Relaxed crystal structures

SnV4O12 (P-1), relaxed in r2SCAN:
{"group": "P-1", "cell": {"a": 5.215, "b": 7.14, "c": 6.89, "alpha": 90.81, "beta": 101.46, "gamma": 66.38}, "sites": [["Sn", "1a", 0, 0, 0], ["V", "2i", 0.4779, 0.8844, 0.6794], ["V", "2i", 0.4483, 0.3946, 0.6737], ["O", "2i", 0.1577, 0.9568, 0.7422], ["O", "2i", 0.1472, 0.5044, 0.7293], ["O", "2i", 0.5651, 0.8584, 0.4154], ["O", "2i", 0.4637, 0.3833, 0.3834], ["O", "2i", 0.7253, 0.8612, 0.882], ["O", "2i", 0.6972, 0.2741, 0.8862]]}
